Relaxed structures from a DFT study of an adatom of Y on free-standing monolayer 2H-MoSe2

They can include metastable forms and reference structures, such as a clean host or a free molecule. Learned potentials proposed many of the starting structures, and made any amorphous part.

A slab (Mo36Se72Y, charge -1, net moment 4 μB), relaxed in HSE06:
109
Lattice="19.6876 0 0 -9.8438 17.05 0 0 0 19" pbc="T T F"
Se -0.01 1.943 6.932
Se 3.274 1.885 6.909
Se 6.552 1.891 6.903
Se 9.848 1.892 6.893
Se 13.143 1.902 6.907
Se 16.413 1.945 6.894
Se 1.637 4.749 6.906
Se 4.917 4.725 6.895
Se 8.204 4.727 6.888
Se 11.49 4.732 6.891
Se 14.769 4.746 6.9
Se -1.643 4.766 6.91
Se -3.277 7.593 6.889
Se 0 7.59 6.891
Se 3.279 7.583 6.883
Se 6.562 7.568 6.887
Se 9.85 7.566 6.888
Se 13.135 7.573 6.889
Se -4.914 10.42 6.891
Se -1.64 10.431 6.889
Se 1.639 10.427 6.887
Se 4.921 10.416 6.889
Se 8.211 10.402 6.9
Se 11.502 10.398 6.9
Se -6.561 13.25 6.905
Se 6.558 13.244 6.905
Se 9.881 13.204 6.888
Se -3.29 13.27 6.902
Se -0.001 13.269 6.891
Se 3.282 13.262 6.893
Se -4.952 16.109 6.917
Se -1.647 16.105 6.894
Se 1.65 16.107 6.895
Se 4.95 16.104 6.929
Se -8.277 16.099 7.013
Se 8.223 16.08 7.031
Mo 9.843 -0.001 8.541
Mo 8.204 2.837 8.542
Mo 11.488 2.844 8.544
Mo -3.29 5.715 8.549
Mo 3.289 5.7 8.54
Mo 6.563 5.674 8.537
Mo 9.846 5.674 8.537
Mo 13.126 5.688 8.543
Mo -4.915 8.53 8.541
Mo -1.638 8.541 8.541
Mo 1.641 8.535 8.538
Mo 4.918 8.519 8.534
Mo 8.207 8.504 8.538
Mo 11.496 8.504 8.541
Mo 6.557 11.341 8.546
Mo -3.278 11.369 8.544
Mo -0.001 11.374 8.539
Mo 3.275 11.366 8.54
Mo -1.641 14.213 8.543
Mo 1.64 14.208 8.543
Mo 3.282 0.023 8.585
Mo 13.121 0.008 8.55
Mo 16.376 0.126 8.582
Mo -0.014 0.153 8.649
Mo 4.913 2.84 8.558
Mo -1.665 2.893 8.58
Mo 1.671 2.857 8.564
Mo 14.778 2.869 8.565
Mo -0.005 5.714 8.554
Mo 9.866 11.327 8.558
Mo -6.542 11.351 8.553
Mo 8.265 14.027 8.577
Mo 11.487 14.103 8.585
Mo -4.93 14.206 8.561
Mo 4.909 14.178 8.56
Mo -3.283 17.047 8.551
Se 3.284 1.907 10.239
Se 6.567 1.894 10.196
Se 9.846 1.892 10.19
Se 13.124 1.902 10.198
Se 4.924 4.745 10.194
Se 8.204 4.731 10.188
Se 11.484 4.735 10.191
Se -1.656 4.803 10.21
Se 1.659 4.777 10.196
Se 14.76 4.765 10.204
Se -3.278 7.603 10.197
Se 0.003 7.605 10.197
Se 3.283 7.589 10.189
Se 6.56 7.568 10.183
Se 9.847 7.563 10.188
Se 13.134 7.575 10.193
Se -4.906 10.412 10.199
Se -1.635 10.431 10.193
Se 1.638 10.425 10.189
Se 4.914 10.405 10.189
Se 8.202 10.384 10.193
Se 11.507 10.38 10.2
Se -6.532 13.222 10.228
Se 6.538 13.208 10.217
Se -3.275 13.262 10.196
Se -0.001 13.265 10.191
Se 3.267 13.251 10.202
Se 8.135 16.023 10.211
Se -8.19 16.054 10.227
Se -4.912 16.104 10.211
Se -1.636 16.103 10.195
Se 1.639 16.104 10.193
Se 4.91 16.104 10.195
Se 16.403 1.958 10.268
Se 9.878 13.167 10.267
Se -0.007 2.057 10.354
Y 19.604 0.05 12.117

A slab (Mo36Se72Y, charge -1, net moment 2 μB), relaxed in HSE06:
109
Lattice="19.6876 0 0 -9.8438 17.05 0 0 0 19" pbc="T T F"
Se 3.276 1.889 7.048
Se 6.553 1.884 6.994
Se 9.829 1.882 6.987
Se 13.091 1.876 7.005
Se 4.905 4.732 6.995
Se 8.189 4.733 6.973
Se 11.473 4.74 6.982
Se 14.756 4.786 6.993
Se -3.276 7.576 7.016
Se -0.013 7.552 7.03
Se 3.263 7.576 7.002
Se 6.546 7.579 6.977
Se 9.835 7.584 6.968
Se 13.127 7.598 6.981
Se -4.911 10.426 6.994
Se -1.635 10.414 7.011
Se 1.637 10.421 7.01
Se 4.908 10.424 7
Se 8.19 10.424 6.99
Se 11.495 10.424 6.982
Se 9.867 13.248 7.031
Se -6.553 13.265 7.011
Se -3.276 13.262 7.008
Se 0.011 13.263 7.013
Se 3.302 13.286 7.037
Se 6.544 13.261 7.018
Se -4.93 16.1 7.021
Se -1.639 16.095 7.001
Se 1.656 16.103 7.025
Se 0.035 1.908 7.08
Se -1.667 4.661 7.137
Se 1.624 4.73 7.054
Se -8.223 16.112 7.115
Se 4.997 16.162 7.139
Se 16.416 1.893 7.213
Se 8.296 16.086 7.164
Mo 8.192 2.841 8.63
Mo 11.447 2.844 8.641
Mo 6.556 5.685 8.628
Mo 9.826 5.691 8.617
Mo 13.103 5.719 8.637
Mo -4.922 8.542 8.647
Mo 4.912 8.523 8.639
Mo 8.192 8.52 8.623
Mo 11.479 8.53 8.622
Mo 9.853 11.329 8.644
Mo -6.549 11.363 8.648
Mo 13.082 0.024 8.707
Mo 4.939 2.848 8.659
Mo 1.679 2.858 8.729
Mo 14.594 2.962 8.677
Mo -0.001 5.693 8.713
Mo 3.289 5.695 8.663
Mo 16.345 5.724 8.699
Mo -1.643 8.529 8.671
Mo 1.634 8.527 8.662
Mo -3.277 11.367 8.654
Mo 0.001 11.368 8.66
Mo 3.276 11.365 8.662
Mo 6.545 11.355 8.659
Mo 8.183 14.071 8.705
Mo -8.169 14.154 8.699
Mo -4.91 14.201 8.667
Mo -1.636 14.206 8.657
Mo 1.639 14.211 8.675
Mo 4.934 14.201 8.714
Mo -6.526 17.047 8.706
Mo -3.274 17.044 8.654
Mo -0.009 17.044 8.654
Mo 0.069 0.116 8.816
Mo -1.51 2.777 8.825
Mo 6.68 16.99 8.831
Se 3.361 1.899 10.344
Se 6.582 1.896 10.297
Se 9.815 1.902 10.291
Se 13.026 1.92 10.346
Se 4.942 4.749 10.3
Se 8.199 4.743 10.272
Se 1.677 4.792 10.348
Se 11.45 4.758 10.275
Se 14.69 4.827 10.35
Se -3.299 7.618 10.328
Se -0.002 7.601 10.333
Se 3.287 7.592 10.304
Se 6.562 7.575 10.278
Se 9.834 7.578 10.267
Se 13.102 7.604 10.285
Se -4.919 10.421 10.302
Se -1.641 10.428 10.311
Se 1.637 10.421 10.31
Se 4.912 10.399 10.302
Se 8.2 10.389 10.288
Se 11.495 10.395 10.289
Se -6.524 13.226 10.33
Se 9.885 13.162 10.329
Se -3.268 13.254 10.309
Se -0.004 13.258 10.314
Se 3.269 13.25 10.329
Se -4.881 16.089 10.328
Se -1.639 16.1 10.306
Se 1.608 16.099 10.332
Se 16.221 2.014 10.392
Se -1.669 4.779 10.366
Se 6.529 13.191 10.369
Se 8.331 15.893 10.45
Se -8.12 16.055 10.372
Se 4.897 16.099 10.378
Se 0.196 1.984 10.554
Y 17.914 0.935 12.032

A slab (Mo36Se72Y, charge -1, net moment 2 μB), relaxed in HSE06:
109
Lattice="19.6876 0 0 -9.8438 17.05 0 0 0 19" pbc="T T F"
Se -0.016 1.929 6.928
Se 3.268 1.882 6.903
Se 6.547 1.892 6.895
Se 9.841 1.895 6.884
Se 13.133 1.908 6.898
Se 16.402 1.948 6.881
Se 1.635 4.744 6.901
Se 4.914 4.726 6.888
Se 8.199 4.73 6.881
Se 11.484 4.736 6.882
Se -1.644 4.763 6.903
Se 14.765 4.75 6.891
Se -3.276 7.591 6.881
Se 0.001 7.587 6.884
Se 3.279 7.583 6.878
Se 6.561 7.572 6.881
Se 9.848 7.571 6.881
Se 13.134 7.575 6.881
Se -4.91 10.417 6.882
Se -1.637 10.428 6.88
Se 1.641 10.426 6.881
Se 4.923 10.421 6.881
Se 8.213 10.41 6.894
Se 11.505 10.399 6.892
Se -6.549 13.241 6.887
Se 9.883 13.205 6.871
Se -3.287 13.267 6.892
Se -0.002 13.267 6.882
Se 3.279 13.263 6.883
Se 6.567 13.261 6.91
Se -4.954 16.106 6.909
Se -1.651 16.105 6.885
Se 1.641 16.108 6.886
Se 4.933 16.11 6.916
Se -8.279 16.091 7.002
Se 8.198 16.09 7.013
Mo 9.836 0.001 8.532
Mo 13.11 0.013 8.541
Mo 8.199 2.84 8.533
Mo 11.479 2.848 8.535
Mo -3.291 5.714 8.54
Mo -0.004 5.71 8.547
Mo 3.287 5.697 8.534
Mo 6.56 5.677 8.53
Mo 9.841 5.678 8.53
Mo 13.122 5.69 8.535
Mo -4.914 8.528 8.533
Mo -1.636 8.539 8.534
Mo 1.641 8.534 8.531
Mo 4.919 8.524 8.528
Mo 8.206 8.509 8.531
Mo 11.496 8.506 8.534
Mo -6.536 11.349 8.544
Mo 6.559 11.347 8.538
Mo -3.275 11.366 8.535
Mo 0 11.373 8.531
Mo 3.277 11.368 8.533
Mo -1.641 14.211 8.534
Mo 1.636 14.208 8.534
Mo -3.287 17.046 8.542
Mo 3.279 0.018 8.577
Mo -0.031 0.13 8.639
Mo 16.355 0.131 8.572
Mo 4.908 2.84 8.551
Mo 1.667 2.85 8.559
Mo 14.77 2.873 8.555
Mo 18.009 2.883 8.568
Mo 9.872 11.333 8.551
Mo 8.299 14.053 8.569
Mo 11.508 14.089 8.572
Mo -4.926 14.202 8.551
Mo 4.894 14.192 8.551
Se 3.282 1.902 10.232
Se 6.563 1.895 10.188
Se 9.84 1.895 10.181
Se 13.115 1.908 10.189
Se 4.922 4.745 10.187
Se 8.2 4.734 10.18
Se 11.479 4.739 10.183
Se -1.658 4.794 10.199
Se 1.656 4.771 10.19
Se 14.756 4.768 10.195
Se -3.278 7.6 10.189
Se 0.003 7.602 10.189
Se 3.283 7.59 10.182
Se 6.56 7.572 10.177
Se 9.846 7.567 10.181
Se 13.133 7.576 10.185
Se -4.902 10.409 10.191
Se -1.633 10.428 10.185
Se 1.64 10.425 10.182
Se 4.917 10.411 10.182
Se 8.203 10.393 10.184
Se 11.51 10.382 10.192
Se -6.521 13.217 10.226
Se 6.548 13.226 10.195
Se -3.272 13.259 10.187
Se -0.001 13.264 10.183
Se 3.263 13.253 10.196
Se -8.192 16.048 10.22
Se 8.113 16.04 10.199
Se -4.914 16.101 10.201
Se -1.64 16.103 10.186
Se 1.631 16.106 10.184
Se 4.893 16.109 10.189
Se -0.011 2.027 10.327
Se 16.389 1.961 10.26
Se 9.888 13.17 10.266
Y 19.609 0.044 12.129

A slab (Mo36Se72Y, charge -2, net moment 1 μB), relaxed in r2SCAN+rVV10:
109
Lattice="19.822 0 0 -9.911 17.1663 0 0 0 19" pbc="T T F"
Se 3.288 1.895 7.028
Se 6.602 1.893 6.984
Se 9.917 1.893 6.984
Se 13.231 1.896 7.028
Se 1.634 4.759 7.028
Se 4.948 4.763 6.973
Se 8.26 4.761 6.961
Se 11.571 4.763 6.973
Se 14.885 4.76 7.028
Se -3.29 7.611 7.011
Se -0.013 7.611 7.011
Se 3.289 7.631 6.984
Se 6.602 7.632 6.961
Se 9.917 7.632 6.961
Se 13.23 7.631 6.984
Se -4.949 10.494 6.996
Se -1.651 10.483 7.005
Se 1.646 10.494 6.996
Se 4.947 10.502 6.984
Se 8.26 10.499 6.973
Se 11.572 10.502 6.984
Se -6.616 13.371 7.011
Se -3.309 13.354 7.005
Se 0.007 13.355 7.005
Se 3.314 13.371 7.011
Se 6.606 13.371 7.029
Se 9.913 13.371 7.028
Se -4.977 16.21 7.011
Se -1.651 16.205 6.996
Se 1.675 16.21 7.011
Se 0.004 1.909 7.105
Se 16.515 1.909 7.105
Se 8.26 16.208 7.105
Se -1.652 4.649 7.152
Se -8.362 16.272 7.152
Se 5.059 16.272 7.152
Mo 4.969 2.866 8.646
Mo 8.26 2.859 8.626
Mo 11.55 2.866 8.646
Mo 3.315 5.73 8.646
Mo 6.613 5.724 8.616
Mo 9.907 5.724 8.616
Mo 13.204 5.73 8.647
Mo 4.955 8.583 8.626
Mo 8.26 8.577 8.617
Mo 11.565 8.583 8.626
Mo 6.606 11.429 8.646
Mo 9.913 11.429 8.646
Mo 3.336 0.01 8.703
Mo 13.183 0.01 8.703
Mo 1.703 2.89 8.71
Mo 14.815 2.89 8.71
Mo 0.026 5.744 8.703
Mo 16.493 5.744 8.703
Mo -4.947 8.587 8.654
Mo -1.651 8.582 8.671
Mo 1.644 8.587 8.653
Mo -6.599 11.449 8.654
Mo -3.301 11.445 8.656
Mo -0.002 11.445 8.656
Mo 3.296 11.449 8.654
Mo 8.26 14.245 8.71
Mo -4.956 14.305 8.671
Mo -1.651 14.302 8.656
Mo 1.653 14.305 8.671
Mo 4.949 14.272 8.703
Mo 11.57 14.271 8.703
Mo -3.304 17.156 8.653
Mo 0.001 17.156 8.654
Mo 16.667 0.085 8.817
Mo 19.674 0.085 8.817
Mo 18.171 2.689 8.817
Se 3.372 1.917 10.345
Se 6.624 1.911 10.295
Se 9.895 1.911 10.295
Se 13.147 1.917 10.345
Se -1.651 4.753 10.347
Se 1.694 4.821 10.345
Se 4.98 4.781 10.294
Se 8.26 4.773 10.273
Se 11.54 4.782 10.294
Se 14.825 4.822 10.345
Se 3.316 7.641 10.295
Se 6.612 7.627 10.273
Se 9.907 7.627 10.273
Se 13.203 7.641 10.295
Se -3.307 7.655 10.341
Se 0.004 7.655 10.341
Se -4.953 10.491 10.311
Se -1.651 10.496 10.317
Se 1.651 10.491 10.311
Se 4.951 10.474 10.295
Se 8.26 10.463 10.294
Se 11.568 10.474 10.295
Se -6.586 13.335 10.341
Se -3.298 13.348 10.317
Se -0.005 13.348 10.317
Se 3.284 13.335 10.341
Se 6.582 13.288 10.345
Se 9.937 13.288 10.345
Se -8.271 16.219 10.347
Se -4.931 16.202 10.341
Se -1.651 16.21 10.311
Se 1.628 16.202 10.341
Se 4.969 16.219 10.347
Se 0.226 2.037 10.622
Se 16.293 2.037 10.623
Se 8.26 15.951 10.623
Y 18.171 0.953 12.039

A slab (Mo36Se72Y, charge -2, net moment 5 μB), relaxed in r2SCAN+rVV10:
109
Lattice="19.822 0 0 -9.911 17.1663 0 0 0 19" pbc="T T F"
Se 3.308 1.918 6.896
Se 6.595 1.905 6.914
Se 9.912 1.901 6.901
Se 13.229 1.906 6.915
Se 16.515 1.919 6.894
Se -1.65 4.777 6.92
Se 1.652 4.777 6.919
Se 4.955 4.759 6.909
Se 8.258 4.758 6.9
Se 11.566 4.758 6.9
Se 14.87 4.759 6.909
Se -3.3 7.633 6.895
Se 0.001 7.634 6.898
Se 3.302 7.633 6.895
Se 6.605 7.621 6.895
Se 9.912 7.619 6.896
Se 13.219 7.621 6.895
Se -4.952 10.488 6.898
Se -1.65 10.495 6.897
Se 1.652 10.495 6.897
Se 4.954 10.489 6.898
Se 8.261 10.478 6.904
Se 11.564 10.478 6.904
Se -6.603 13.341 6.906
Se 6.605 13.341 6.906
Se 9.914 13.317 6.89
Se -3.309 13.355 6.905
Se 0.001 13.355 6.901
Se 3.311 13.356 6.905
Se -4.981 16.214 6.93
Se -1.657 16.212 6.904
Se 1.66 16.212 6.904
Se 4.984 16.214 6.93
Se 0 1.948 6.968
Se -8.302 16.213 7.025
Se 8.3 16.211 7.026
Mo 4.955 8.579 8.55
Mo 6.61 0.001 8.565
Mo 13.214 0.001 8.565
Mo 3.318 0.078 8.592
Mo 16.504 0.082 8.593
Mo 1.717 2.874 8.589
Mo 4.941 2.857 8.579
Mo 8.262 2.854 8.558
Mo 11.562 2.854 8.559
Mo 14.884 2.857 8.579
Mo 18.105 2.872 8.588
Mo -3.313 5.739 8.559
Mo 0.003 5.75 8.569
Mo 3.315 5.738 8.559
Mo 6.61 5.719 8.555
Mo 9.912 5.714 8.552
Mo 13.215 5.719 8.555
Mo -4.953 8.579 8.55
Mo -1.646 8.589 8.553
Mo 1.649 8.59 8.553
Mo 8.257 8.567 8.551
Mo 11.567 8.566 8.551
Mo -3.298 11.447 8.555
Mo 0.001 11.448 8.553
Mo 3.3 11.447 8.555
Mo 6.604 11.431 8.558
Mo 9.913 11.429 8.567
Mo 13.221 11.43 8.559
Mo 8.286 14.182 8.583
Mo 11.541 14.186 8.583
Mo -4.958 14.284 8.572
Mo -1.653 14.301 8.558
Mo 1.655 14.3 8.558
Mo 4.959 14.284 8.572
Mo 0.001 17.164 8.557
Mo -0.001 0.12 8.675
Se 6.612 1.906 10.22
Se 9.912 1.901 10.213
Se 13.212 1.906 10.221
Se -1.669 4.81 10.22
Se 1.672 4.811 10.221
Se 4.962 4.779 10.219
Se 8.261 4.764 10.209
Se 11.563 4.764 10.21
Se 14.863 4.779 10.219
Se -3.304 7.643 10.211
Se 3.307 7.643 10.211
Se 6.606 7.625 10.207
Se 9.912 7.619 10.206
Se 13.219 7.625 10.207
Se 0.001 7.65 10.219
Se -4.947 10.48 10.209
Se -1.648 10.494 10.21
Se 1.65 10.494 10.21
Se 4.95 10.48 10.208
Se 8.256 10.465 10.212
Se 11.569 10.464 10.213
Se -6.589 13.31 10.236
Se -3.297 13.345 10.218
Se 3.299 13.345 10.218
Se 6.591 13.309 10.236
Se 0.001 13.35 10.212
Se -4.948 16.213 10.22
Se -1.648 16.209 10.214
Se 1.651 16.208 10.214
Se 4.949 16.212 10.22
Se 3.317 1.927 10.293
Se 16.507 1.928 10.296
Se 9.914 13.293 10.277
Se -8.216 16.147 10.285
Se 8.214 16.144 10.282
Se 0.002 2.077 10.355
Y -0.003 0.043 12.11

A slab (Mo36Se72Y, charge -2, net moment 3 μB), relaxed in r2SCAN+rVV10:
109
Lattice="19.822 0 0 -9.911 17.1663 0 0 0 19" pbc="T T F"
Se 3.298 1.897 7.021
Se 6.605 1.895 6.983
Se 9.913 1.895 6.983
Se 13.222 1.894 7.022
Se 1.635 4.765 7.021
Se 4.948 4.766 6.973
Se 8.259 4.763 6.959
Se 11.571 4.766 6.975
Se 14.883 4.768 7.02
Se -3.294 7.613 7.015
Se -0.012 7.61 7.016
Se 3.292 7.631 6.98
Se 6.603 7.633 6.959
Se 9.915 7.633 6.96
Se 13.225 7.632 6.981
Se -4.954 10.497 6.995
Se -1.654 10.484 7
Se 1.647 10.494 6.995
Se 4.946 10.5 6.979
Se 8.258 10.499 6.971
Se 11.57 10.501 6.98
Se -6.623 13.377 7.014
Se -3.312 13.356 7.003
Se 0.003 13.354 7.002
Se 3.315 13.374 7.015
Se 6.603 13.366 7.025
Se 9.912 13.368 7.026
Se -4.974 16.212 7.007
Se -1.654 16.206 6.995
Se 1.666 16.21 7.007
Se -0.008 1.897 7.149
Se -1.654 4.689 7.118
Se 8.256 16.19 7.083
Se -8.346 16.277 7.142
Se 5.031 16.267 7.134
Se 16.533 1.892 7.16
Mo 4.972 2.868 8.644
Mo 8.259 2.863 8.624
Mo 11.548 2.866 8.643
Mo 3.31 5.732 8.643
Mo 6.613 5.725 8.614
Mo 9.904 5.725 8.614
Mo 13.208 5.733 8.644
Mo -4.955 8.587 8.649
Mo 1.65 8.584 8.649
Mo 4.954 8.585 8.623
Mo 8.259 8.579 8.614
Mo 11.563 8.586 8.623
Mo -6.608 11.449 8.649
Mo 3.301 11.446 8.649
Mo 6.601 11.426 8.642
Mo 9.914 11.427 8.642
Mo 3.346 0.014 8.7
Mo 13.171 0.007 8.7
Mo 1.722 2.898 8.697
Mo 14.797 2.905 8.698
Mo 0.013 5.732 8.704
Mo 16.501 5.737 8.705
Mo -1.653 8.588 8.667
Mo -3.301 11.445 8.653
Mo -0.006 11.444 8.652
Mo -4.957 14.311 8.667
Mo -1.654 14.302 8.653
Mo 1.648 14.309 8.667
Mo 4.954 14.284 8.7
Mo 8.255 14.258 8.705
Mo 11.561 14.287 8.7
Mo -3.306 17.157 8.651
Mo -0.001 17.156 8.651
Mo 19.666 0.012 8.817
Mo 18.182 2.819 8.828
Mo 6.741 17.153 8.818
Se 3.375 1.924 10.341
Se 6.626 1.913 10.292
Se 9.893 1.913 10.291
Se 13.145 1.92 10.339
Se 1.697 4.818 10.342
Se 4.979 4.784 10.288
Se 8.259 4.774 10.271
Se 11.54 4.784 10.288
Se 14.822 4.821 10.345
Se 3.317 7.64 10.292
Se 6.612 7.628 10.269
Se 9.906 7.628 10.27
Se 13.2 7.642 10.292
Se -3.312 7.661 10.332
Se 0.006 7.658 10.33
Se -4.959 10.494 10.304
Se -1.653 10.498 10.314
Se 1.652 10.492 10.303
Se 4.95 10.473 10.292
Se 8.258 10.463 10.288
Se 11.566 10.474 10.293
Se -6.593 13.339 10.33
Se -3.301 13.349 10.311
Se -0.007 13.347 10.312
Se 3.285 13.335 10.329
Se 6.582 13.283 10.338
Se 9.933 13.285 10.337
Se -4.928 16.204 10.34
Se -1.654 16.21 10.306
Se 1.619 16.202 10.339
Se -1.654 4.811 10.386
Se -8.255 16.218 10.352
Se 4.937 16.207 10.36
Se 16.336 2.021 10.538
Se 0.186 2.038 10.556
Se 8.251 15.95 10.587
Y 18.171 0.944 12.041

A slab (Mo36Se72Y, charge -2, net moment 1 μB), relaxed in r2SCAN+rVV10:
109
Lattice="19.822 0 0 -9.911 17.1663 0 0 0 19" pbc="T T F"
Se 3.287 1.895 7.028
Se 6.601 1.893 6.984
Se 9.916 1.893 6.984
Se 13.231 1.896 7.028
Se 1.633 4.759 7.029
Se 4.947 4.763 6.973
Se 8.258 4.761 6.96
Se 11.57 4.763 6.972
Se 14.884 4.76 7.028
Se -3.291 7.61 7.011
Se -0.013 7.61 7.011
Se 3.288 7.631 6.984
Se 6.601 7.632 6.96
Se 9.916 7.633 6.96
Se 13.229 7.631 6.984
Se -4.949 10.493 6.995
Se -1.652 10.483 7.004
Se 1.646 10.494 6.995
Se 4.946 10.502 6.984
Se 8.259 10.5 6.972
Se 11.572 10.502 6.984
Se -6.617 13.371 7.01
Se -3.31 13.354 7.004
Se 0.006 13.355 7.004
Se 3.314 13.372 7.011
Se 6.606 13.372 7.029
Se 9.912 13.371 7.028
Se -4.978 16.21 7.01
Se -1.652 16.205 6.995
Se 1.675 16.211 7.011
Se 0.004 1.909 7.104
Se 16.517 1.909 7.109
Se 8.26 16.209 7.104
Se -1.653 4.648 7.152
Se -8.362 16.271 7.151
Se 5.059 16.273 7.152
Mo 4.969 2.866 8.646
Mo 8.259 2.859 8.625
Mo 11.549 2.866 8.646
Mo 3.314 5.73 8.646
Mo 6.611 5.724 8.616
Mo 9.906 5.724 8.616
Mo 13.203 5.731 8.646
Mo 4.954 8.584 8.625
Mo 8.259 8.578 8.616
Mo 11.564 8.584 8.625
Mo 6.605 11.43 8.646
Mo 9.913 11.429 8.646
Mo 3.336 0.01 8.702
Mo 13.182 0.011 8.703
Mo 1.702 2.889 8.711
Mo 14.813 2.892 8.709
Mo 0.024 5.744 8.703
Mo 16.492 5.744 8.703
Mo -4.947 8.588 8.653
Mo -1.652 8.582 8.67
Mo 1.643 8.587 8.653
Mo -6.599 11.449 8.652
Mo -3.302 11.445 8.655
Mo -0.002 11.445 8.655
Mo 3.295 11.449 8.653
Mo 8.26 14.246 8.71
Mo -4.956 14.305 8.67
Mo -1.652 14.302 8.655
Mo 1.652 14.305 8.67
Mo 4.949 14.273 8.703
Mo 11.57 14.271 8.702
Mo -3.304 17.156 8.652
Mo 0 17.156 8.653
Mo 16.669 0.083 8.819
Mo 19.674 0.085 8.817
Mo 18.174 2.69 8.819
Se 3.372 1.916 10.344
Se 6.624 1.911 10.294
Se 9.894 1.911 10.294
Se 13.146 1.918 10.345
Se -1.652 4.754 10.348
Se 1.693 4.821 10.344
Se 4.979 4.781 10.294
Se 8.259 4.773 10.272
Se 11.538 4.782 10.293
Se 14.823 4.822 10.345
Se 3.315 7.641 10.295
Se 6.611 7.627 10.272
Se 9.906 7.627 10.272
Se 13.202 7.641 10.294
Se -3.308 7.655 10.341
Se 0.003 7.655 10.341
Se -4.954 10.491 10.31
Se -1.652 10.496 10.316
Se 1.65 10.491 10.31
Se 4.951 10.474 10.295
Se 8.259 10.463 10.293
Se 11.567 10.474 10.294
Se -6.587 13.335 10.34
Se -3.299 13.348 10.316
Se -0.005 13.348 10.316
Se 3.283 13.335 10.341
Se 6.582 13.288 10.344
Se 9.937 13.287 10.344
Se -8.271 16.219 10.347
Se -4.931 16.202 10.34
Se -1.652 16.21 10.31
Se 1.628 16.203 10.341
Se 4.968 16.22 10.348
Se 0.227 2.035 10.623
Se 16.293 2.038 10.621
Se 8.262 15.952 10.623
Y 18.168 0.954 12.04

A slab (Mo36Se72Y, charge -2, net moment 1 μB), relaxed in r2SCAN+rVV10:
109
Lattice="19.822 0 0 -9.911 17.1663 0 0 0 19" pbc="T T F"
Se 8.263 4.765 6.946
Se 6.609 7.631 6.945
Se 9.918 7.631 6.946
Se 3.3 1.886 6.993
Se 6.607 1.898 6.96
Se 9.918 1.898 6.96
Se 13.225 1.887 6.993
Se -1.648 4.795 6.983
Se 1.634 4.773 6.993
Se 4.947 4.761 6.956
Se 11.579 4.761 6.957
Se 14.892 4.772 6.994
Se -3.295 7.628 6.991
Se -0.002 7.628 6.99
Se 3.297 7.631 6.96
Se 13.228 7.631 6.961
Se -4.945 10.494 6.964
Se -1.649 10.492 6.971
Se 1.648 10.494 6.963
Se 4.953 10.498 6.96
Se 8.263 10.505 6.957
Se 11.573 10.498 6.961
Se 0.001 13.35 6.97
Se -6.602 13.356 6.991
Se -3.299 13.35 6.971
Se 3.304 13.355 6.989
Se 6.597 13.368 6.993
Se 9.929 13.368 6.994
Se -8.232 16.199 6.983
Se -4.955 16.208 6.99
Se -1.649 16.204 6.963
Se 1.657 16.208 6.989
Se 4.935 16.199 6.981
Se -0.035 1.885 7.122
Se 16.561 1.885 7.122
Se 8.263 16.257 7.122
Mo 4.97 2.861 8.621
Mo 8.263 2.861 8.606
Mo 11.555 2.861 8.622
Mo 3.313 5.731 8.621
Mo 6.608 5.72 8.6
Mo 9.918 5.72 8.6
Mo 13.213 5.731 8.623
Mo -4.953 8.599 8.625
Mo -1.648 8.601 8.638
Mo 1.657 8.599 8.624
Mo 4.959 8.583 8.606
Mo 8.263 8.587 8.6
Mo 11.566 8.583 8.607
Mo -6.59 11.435 8.625
Mo -3.3 11.444 8.627
Mo 0.003 11.444 8.626
Mo 3.293 11.434 8.624
Mo 6.606 11.434 8.622
Mo 9.919 11.435 8.622
Mo -4.936 14.296 8.638
Mo -1.649 14.305 8.626
Mo 1.639 14.295 8.637
Mo -3.285 17.159 8.624
Mo -0.012 17.159 8.624
Mo 1.706 2.89 8.655
Mo 14.82 2.889 8.655
Mo -1.648 3.05 8.736
Mo -3.269 5.741 8.671
Mo -0.027 5.741 8.67
Mo 8.262 14.248 8.655
Mo -8.223 14.322 8.671
Mo 4.926 14.322 8.669
Mo -9.743 17.072 8.736
Mo -6.602 17.13 8.67
Mo 3.305 17.129 8.669
Mo 6.446 17.071 8.734
Se 3.354 1.911 10.302
Se 6.624 1.91 10.271
Se 9.902 1.91 10.271
Se 13.172 1.91 10.302
Se 1.682 4.806 10.303
Se 4.97 4.774 10.268
Se 8.263 4.773 10.254
Se 11.556 4.774 10.269
Se 14.844 4.805 10.303
Se 3.316 7.639 10.271
Se 6.615 7.627 10.254
Se 9.911 7.627 10.255
Se 13.21 7.639 10.272
Se -3.309 7.667 10.298
Se 0.013 7.667 10.297
Se -4.948 10.493 10.286
Se -1.648 10.503 10.29
Se 1.651 10.493 10.285
Se 4.955 10.478 10.271
Se 8.262 10.478 10.269
Se 11.57 10.478 10.272
Se -6.576 13.325 10.298
Se -3.289 13.345 10.29
Se -0.008 13.345 10.289
Se 3.278 13.325 10.296
Se 6.59 13.31 10.302
Se 9.934 13.311 10.303
Se -4.915 16.202 10.298
Se -1.648 16.208 10.285
Se 1.618 16.201 10.297
Se 0.101 1.964 10.354
Se 16.426 1.961 10.353
Se -1.648 4.887 10.423
Se 8.261 16.104 10.352
Se -8.152 16.153 10.423
Se 4.855 16.153 10.42
Y 18.177 0.956 12.055
